Relaxed point defects in In3AlO6 (Pna21)

Each is one defect in a periodic cell, named by the atoms that it adds and removes. Nearby atoms may have rearranged, and its site needn't be the most stable one. Unless it was free, the lattice is the bulk crystal's, which may come from another functional.

Al in place of one O atom (Al9In24O47, charge +4, atomic moments summing to 0.6 μB), loosely relaxed in r2SCAN:
80
Lattice="5.4425 9.2464 0 5.4425 -9.2464 0 5.4425 0 -9.8965" pbc="T T T"
In 9.112 -1.535 -9.893
In 9.11 -5.009 -9.785
In 11.715 0.398 -9.828
In 11.883 6.035 -9.779
In 9.094 4.209 -9.746
In 6.326 0.55 -9.484
O 11.113 7.786 -8.767
O 11.044 -1.595 -8.692
O 8.341 -3.051 -8.607
O 13.803 -2.902 -8.595
O 13.648 0.097 -8.625
O 10.922 -4.583 -8.465
O 8.185 0.041 -8.508
O 10.825 4.589 -8.5
O 10.652 -7.362 -8.36
O 7.939 2.795 -8.425
O 13.409 2.933 -8.382
O 10.735 1.722 -8.342
Al 8.971 -7.688 -7.869
Al 11.723 3.148 -7.857
Al 9.036 1.487 -7.838
Al 6.308 3.201 -7.809
In 12.687 -1.381 -7.347
In 7.24 -1.465 -7.145
In 10.044 -3.272 -6.993
In 9.796 5.99 -6.97
O 9.021 -1.714 -6.167
O 9.01 -7.839 -6.096
O 6.187 -2.949 -6.146
O 6.259 0.053 -6.127
O 11.704 3.158 -6.056
O 8.874 4.415 -6.088
O 9.065 1.405 -6.036
O 6.249 3.195 -6.024
O 8.917 -4.647 -5.926
O 11.874 -2.851 -5.853
O 8.778 7.639 -5.874
O 11.842 -0.313 -5.727
In 12.624 1.495 -5.072
In 9.839 -6.116 -4.877
In 4.676 -0.381 -4.892
In 9.849 -0.362 -4.95
In 7.152 1.451 -4.947
In 9.919 3.127 -4.892
In 7.247 -4.139 -4.831
In 7.271 4.758 -4.807
Al 7.309 7.581 -4.544
O 5.195 1.474 -3.771
O 8.036 2.931 -3.675
O 7.956 -6.336 -3.646
O 5.459 -4.614 -3.591
O 8.141 -0.037 -3.578
O 10.779 1.299 -3.635
O 8.308 6.287 -3.65
O 5.612 -1.779 -3.464
O 2.397 -0.139 -3.544
O 5.455 4.661 -3.543
O 8.377 -2.847 -3.419
O 11.117 -1.601 -3.413
Al 4.506 -3.136 -2.963
Al 10.09 -3.087 -2.905
Al 7.3 -1.495 -2.912
Al 11.659 0.006 -2.553
In 3.656 1.316 -2.207
In 6.434 -5.991 -2.118
In 9.001 1.424 -2.128
In 6.336 3.309 -2.053
O 1.663 1.216 -1.437
O 4.635 -6.326 -1.174
O 4.586 -3.23 -1.162
O 10.349 -0.064 -1.246
O 7.237 1.676 -1.173
O 4.501 2.912 -1.192
O 7.364 -1.398 -1.122
O 4.606 -0.099 -1.07
O 4.651 6.071 -1.113
O 7.441 4.705 -1.04
O 7.416 -4.648 -0.949
In 6.433 -3.116 -0.066
In 9.236 -1.448 -0.076

In in place of one O atom (Al8In25O47, charge +1), loosely relaxed in r2SCAN:
80
Lattice="5.4425 9.2464 0 5.4425 -9.2464 0 5.4425 0 -9.8965" pbc="T T T"
In 6.369 0.325 -9.852
In 9.08 -5.069 -9.803
In 11.779 0.402 -9.811
In 11.918 6.033 -9.829
In 14.564 -1.477 -9.624
In 9.035 4.063 -9.639
O 11.114 7.742 -8.764
O 8.365 -3.081 -8.71
O 11.058 -1.687 -8.656
O 8.357 6.019 -8.707
O 10.919 -4.747 -8.632
O 8.17 -0.044 -8.563
O 10.656 -7.602 -8.474
O 13.531 0.027 -8.548
O 10.637 1.776 -8.487
O 13.382 2.792 -8.464
O 10.845 4.531 -8.533
O 7.933 2.745 -8.416
Al 8.976 -7.792 -7.89
Al 8.999 1.39 -7.882
Al 6.236 3.025 -7.928
Al 11.726 3.08 -7.883
In 9.958 -3.305 -7.145
In 7.196 -1.43 -7.135
In 12.556 -1.421 -7.042
In 9.801 5.845 -7.008
O 9.046 7.653 -6.365
O 8.894 -4.858 -6.298
O 11.748 -3.081 -6.159
O 6.214 -3.029 -6.247
O 6.218 3.087 -6.167
O 8.941 -7.919 -6.131
O 8.949 -1.795 -6.121
O 6.224 0.012 -6.055
O 11.506 0.048 -6.117
O 8.991 1.357 -6.117
O 11.709 3.137 -6.102
O 8.771 4.489 -5.933
In 9.815 -6.23 -5.1
In 7.267 -4.301 -5.056
In 7.136 1.512 -5.009
In 9.886 3.089 -4.963
In 4.602 -0.481 -4.921
In 9.856 -0.415 -4.924
In 12.561 1.308 -4.944
In 7.116 4.955 -4.689
O 5.273 1.594 -3.783
O 7.998 -6.528 -3.679
O 2.93 -0.094 -3.655
O 10.713 1.533 -3.72
O 8.132 2.903 -3.696
O 5.49 -4.67 -3.614
O 11.363 -1.459 -3.552
O 8.069 0.136 -3.633
O 8.517 6.372 -3.525
O 5.737 -1.788 -3.447
O 8.807 -2.145 -3.14
Al 4.718 -3.19 -2.953
Al 7.571 7.74 -2.966
In 9.038 -4.306 -2.794
Al 7.309 -1.27 -2.815
Al 10.256 -1.699 -2.264
In 6.438 3.342 -2.309
In 6.358 -6.136 -2.219
In 3.723 1.382 -2.223
In 9.033 1.454 -2.21
O 4.467 3.277 -1.459
O 7.193 1.674 -1.271
O 7.525 -4.597 -1.201
O 4.675 -3.245 -1.165
O 1.914 -1.48 -1.193
O 10.073 -0.254 -1.245
O 1.912 1.593 -1.189
O 4.634 -6.385 -1.13
O 4.728 6.209 -1.117
O 7.312 -1.368 -1.015
O 4.661 -0.012 -1.041
O 7.424 4.622 -1.03
In 6.474 -3.199 -0.034
In 3.754 -1.531 -0.032

In in place of one O atom (Al8In25O47, charge +3), loosely relaxed in r2SCAN:
80
Lattice="5.4425 9.2464 0 5.4425 -9.2464 0 5.4425 0 -9.8965" pbc="T T T"
In 11.723 0.43 -9.856
In 9.083 -4.994 -9.778
In 9.059 4.232 -9.763
In 11.856 6.033 -9.758
In 6.275 0.647 -9.472
O 11.016 -1.588 -8.726
O 8.339 -3.017 -8.622
O 13.765 -2.943 -8.644
O 13.597 0.115 -8.607
O 11.037 7.688 -8.645
O 10.895 -4.564 -8.479
O 8.107 0.054 -8.513
O 10.799 4.58 -8.499
O 7.905 2.803 -8.43
O 13.374 2.947 -8.389
O 10.607 -7.333 -8.306
O 10.706 1.711 -8.337
Al 8.92 -7.671 -7.846
Al 8.999 1.479 -7.845
Al 11.691 3.141 -7.847
Al 6.283 3.233 -7.81
In 12.655 -1.386 -7.404
In 7.228 -1.434 -7.101
In 10.002 -3.207 -7.036
In 9.834 6.039 -7.017
O 9.067 -1.597 -6.194
O 8.947 -7.809 -6.077
O 6.226 -2.975 -6.14
O 6.207 0.048 -6.059
O 9.016 1.404 -6.057
O 11.726 3.159 -6.055
O 8.885 4.476 -6.099
O 11.882 -2.867 -5.957
O 6.258 3.208 -6.034
O 8.786 7.638 -5.972
O 8.939 -4.597 -5.932
O 11.86 -0.314 -5.715
In 12.586 1.488 -4.955
In 9.832 -6.113 -4.93
In 9.896 -0.323 -4.862
In 7.157 1.446 -4.925
In 9.893 3.148 -4.933
In 7.231 -4.202 -4.83
In 4.599 -0.356 -4.839
In 7.256 4.772 -4.84
Al 7.314 7.587 -4.679
O 5.225 1.546 -3.751
O 7.978 -6.274 -3.654
O 2.668 -0.165 -3.685
O 10.69 1.535 -3.738
O 7.99 2.985 -3.696
O 8.299 6.328 -3.694
O 5.439 -4.598 -3.59
O 8.166 -0.052 -3.563
O 5.449 4.62 -3.572
O 5.608 -1.762 -3.465
O 11.11 -1.753 -3.539
O 8.351 -2.877 -3.437
Al 4.509 -3.124 -2.991
Al 10.055 -3.157 -2.946
Al 7.299 -1.51 -2.924
In 6.388 -6.049 -2.15
In 3.69 1.423 -2.188
In 9.12 1.374 -2.127
In 6.4 3.284 -2.091
In 6.861 8.345 -1.944
O 1.755 1.331 -1.363
O 4.549 -3.202 -1.188
O 7.312 1.652 -1.212
O 4.635 -6.329 -1.109
O 7.343 -1.416 -1.137
O 10.32 -0.067 -1.086
O 4.613 -0.039 -1.066
O 4.588 2.961 -1.147
O 4.641 6.078 -1.147
O 7.375 -4.672 -0.981
O 7.419 4.709 -1.024
In 6.401 -3.124 -0.106
In 3.613 -1.497 -0.057
In 9.201 -1.47 -0.054

In in place of one O atom (Al8In25O47, charge +5), loosely relaxed in r2SCAN:
80
Lattice="5.4425 9.2464 0 5.4425 -9.2464 0 5.4425 0 -9.8965" pbc="T T T"
In 9.109 -4.988 -9.801
In 9.224 -1.518 -9.781
In 11.732 0.417 -9.841
In 9.055 4.173 -9.723
In 11.827 5.943 -9.719
In 6.314 0.649 -9.389
O 5.767 -1.453 -8.862
O 8.307 -3.011 -8.668
O 11.082 -1.586 -8.679
O 13.818 -2.919 -8.606
O 13.626 0.115 -8.61
O 10.912 -4.549 -8.473
O 8.186 0.024 -8.528
O 10.771 4.551 -8.47
O 7.898 2.765 -8.422
O 13.381 2.968 -8.399
O 10.604 -7.287 -8.334
O 10.729 1.695 -8.328
Al 8.932 -7.655 -7.869
Al 9.027 1.474 -7.839
Al 11.702 3.127 -7.841
Al 6.291 3.242 -7.79
In 12.703 -1.364 -7.355
In 7.214 -1.464 -7.147
In 10.058 -3.284 -6.965
In 9.756 5.945 -6.935
O 6.182 -2.983 -6.206
O 9.021 -1.707 -6.216
O 8.989 -7.827 -6.103
O 6.224 0.053 -6.143
O 8.841 4.362 -6.093
O 9.04 1.385 -6.048
O 6.235 3.197 -6.018
O 11.705 3.161 -6.047
O 8.908 -4.645 -5.925
O 11.923 -2.889 -5.924
O 8.806 7.619 -5.925
O 11.86 -0.342 -5.678
In 12.619 1.495 -5.069
In 9.839 -0.366 -4.972
In 7.144 1.437 -4.954
In 9.826 -6.134 -4.894
In 7.223 -4.14 -4.852
In 4.649 -0.372 -4.87
In 9.911 3.12 -4.888
In 7.253 4.733 -4.799
Al 7.353 7.527 -4.624
O 5.231 1.49 -3.77
O 2.637 -0.178 -3.651
O 10.735 1.403 -3.693
O 8.014 2.927 -3.673
O 8.318 6.266 -3.674
O 7.97 -6.377 -3.623
O 5.463 -4.598 -3.599
O 11.088 -1.777 -3.551
O 8.166 -0.051 -3.578
O 5.428 4.61 -3.556
O 5.618 -1.775 -3.477
O 8.341 -2.883 -3.422
Al 4.515 -3.125 -2.964
Al 10.042 -3.165 -2.918
Al 7.302 -1.502 -2.913
In 11.735 -0.127 -2.459
In 3.722 1.363 -2.203
In 6.437 -5.974 -2.132
In 8.99 1.468 -2.149
In 6.352 3.329 -2.061
O 1.784 1.336 -1.28
O 4.631 -6.275 -1.205
O 4.575 -3.181 -1.154
O 7.236 1.699 -1.176
O 7.357 -1.394 -1.12
O 4.586 -0.103 -1.051
O 4.547 2.931 -1.149
O 7.443 4.755 -1.059
O 4.667 6.1 -1.126
O 7.425 -4.634 -0.965
O 10.219 0.074 -1.033
In 6.444 -3.11 -0.078
In 9.227 -1.457 -0.051

In in place of one O atom (Al8In25O47, charge +2, atomic moments summing to 0.8 μB), loosely relaxed in r2SCAN:
80
Lattice="5.4425 9.2464 0 5.4425 -9.2464 0 5.4425 0 -9.8965" pbc="T T T"
In 6.362 0.305 -9.889
In 11.923 6.05 -9.884
In 9.067 -5.062 -9.814
In 11.792 0.349 -9.786
In 14.565 -1.477 -9.622
In 9.028 4.074 -9.583
O 11.108 7.715 -8.756
O 8.363 -3.118 -8.719
O 11.086 -1.702 -8.663
O 8.352 6.028 -8.689
O 10.909 -4.748 -8.608
O 8.159 -0.041 -8.596
O 10.667 -7.612 -8.476
O 13.553 0.029 -8.528
O 10.641 1.764 -8.495
O 10.87 4.553 -8.539
O 7.922 2.725 -8.423
O 13.412 2.824 -8.424
Al 8.991 -7.786 -7.876
Al 8.998 1.379 -7.902
Al 6.236 3.017 -7.922
Al 11.725 3.076 -7.921
In 9.957 -3.284 -7.149
In 7.195 -1.394 -7.138
In 12.565 -1.433 -7.037
In 9.858 5.902 -7.045
O 9.036 7.652 -6.33
O 6.224 -2.955 -6.181
O 8.994 -1.703 -6.213
O 8.978 -7.851 -6.1
O 8.913 -4.706 -6.069
O 11.713 -3.046 -6.09
O 11.595 0.109 -6.132
O 8.988 1.362 -6.127
O 6.258 3.109 -6.15
O 11.689 3.147 -6.139
O 6.199 0.029 -6.044
O 8.832 4.507 -5.991
In 9.891 -6.191 -5.063
In 7.141 -4.387 -5.092
In 9.929 -0.368 -5.006
In 7.149 1.465 -4.984
In 9.862 3.086 -4.984
In 4.571 -0.467 -4.909
In 12.593 1.404 -4.936
In 7.201 4.949 -4.749
O 7.939 -6.199 -3.751
O 2.863 -0.033 -3.651
O 5.274 1.593 -3.715
O 10.72 1.588 -3.739
O 8.049 2.946 -3.726
O 5.493 -4.605 -3.639
O 8.161 0.035 -3.618
O 11.258 -1.452 -3.549
O 8.447 6.396 -3.52
O 5.661 -1.745 -3.442
O 8.641 -2.43 -3.208
Al 4.662 -3.156 -2.956
Al 7.482 7.777 -2.973
Al 7.272 -1.346 -2.844
In 9.278 -4.461 -2.713
Al 10.07 -1.755 -2.349
In 6.347 -6.07 -2.197
In 3.727 1.325 -2.157
In 9.083 1.407 -2.205
In 6.447 3.206 -2.228
O 10.047 -0.312 -1.282
O 1.865 1.57 -1.282
O 4.5 3.144 -1.321
O 7.589 -4.604 -1.221
O 4.672 -3.269 -1.171
O 1.93 -1.463 -1.19
O 7.272 1.598 -1.228
O 4.622 -6.376 -1.143
O 7.408 4.609 -1.073
O 4.708 6.202 -1.143
O 7.336 -1.402 -1.043
O 4.694 -0.066 -1.033
In 6.493 -3.219 -0.058
In 3.758 -1.557 -0.022

In in place of one O atom (Al8In25O47, charge +4, atomic moments summing to 0.6 μB), loosely relaxed in r2SCAN:
80
Lattice="5.4425 9.2464 0 5.4425 -9.2464 0 5.4425 0 -9.8965" pbc="T T T"
In 9.086 -4.985 -9.791
In 11.714 0.428 -9.846
In 11.841 6.022 -9.758
In 9.056 4.202 -9.731
In 6.307 0.609 -9.378
O 11.028 -1.583 -8.712
O 11.114 7.767 -8.743
O 8.32 -3.004 -8.647
O 13.791 -2.931 -8.62
O 13.603 0.122 -8.614
O 10.899 -4.555 -8.481
O 8.172 0.036 -8.494
O 10.795 4.584 -8.49
O 7.91 2.791 -8.41
O 13.378 2.965 -8.395
O 10.603 -7.303 -8.329
O 10.718 1.72 -8.334
Al 8.923 -7.659 -7.862
Al 9.023 1.487 -7.827
Al 11.699 3.148 -7.842
Al 6.287 3.24 -7.805
In 12.674 -1.378 -7.387
In 7.233 -1.467 -7.115
In 10.033 -3.241 -7.007
In 9.793 5.977 -6.969
O 6.2 -2.983 -6.165
O 9.035 -1.68 -6.167
O 8.975 -7.819 -6.097
O 6.221 0.048 -6.118
O 8.889 4.391 -6.088
O 11.917 -2.895 -5.952
O 9.046 1.389 -6.035
O 6.25 3.19 -6.031
O 11.719 3.151 -6.045
O 8.803 7.625 -5.958
O 8.926 -4.627 -5.938
O 11.866 -0.341 -5.711
In 12.61 1.475 -5.015
In 9.835 -6.129 -4.917
In 4.634 -0.369 -4.863
In 9.878 -0.35 -4.912
In 7.151 1.429 -4.94
In 9.923 3.107 -4.881
In 7.235 -4.173 -4.841
In 7.264 4.732 -4.831
Al 7.35 7.533 -4.665
O 5.232 1.511 -3.767
O 2.658 -0.174 -3.683
O 10.763 1.378 -3.665
O 8.021 2.932 -3.682
O 8.315 6.275 -3.7
O 7.982 -6.34 -3.63
O 5.462 -4.611 -3.59
O 11.09 -1.787 -3.578
O 8.159 -0.057 -3.567
O 5.444 4.606 -3.567
O 5.611 -1.779 -3.476
O 8.339 -2.892 -3.422
Al 4.509 -3.136 -2.983
Al 10.046 -3.172 -2.939
Al 7.296 -1.512 -2.917
In 3.709 1.411 -2.203
In 6.488 8.852 -2.244
In 6.42 -6.01 -2.12
In 9.039 1.435 -2.148
In 6.378 3.313 -2.073
O 1.778 1.376 -1.27
O 4.606 -6.268 -1.193
O 4.55 -3.186 -1.178
O 7.266 1.683 -1.186
O 4.562 2.966 -1.155
O 7.342 -1.403 -1.127
O 4.594 -0.06 -1.073
O 4.656 6.114 -1.144
O 7.404 -4.64 -0.963
O 10.236 0.043 -1.03
O 7.427 4.751 -1.05
In 6.404 -3.112 -0.096
In 3.666 -1.497 -0.006
In 9.199 -1.459 -0.049
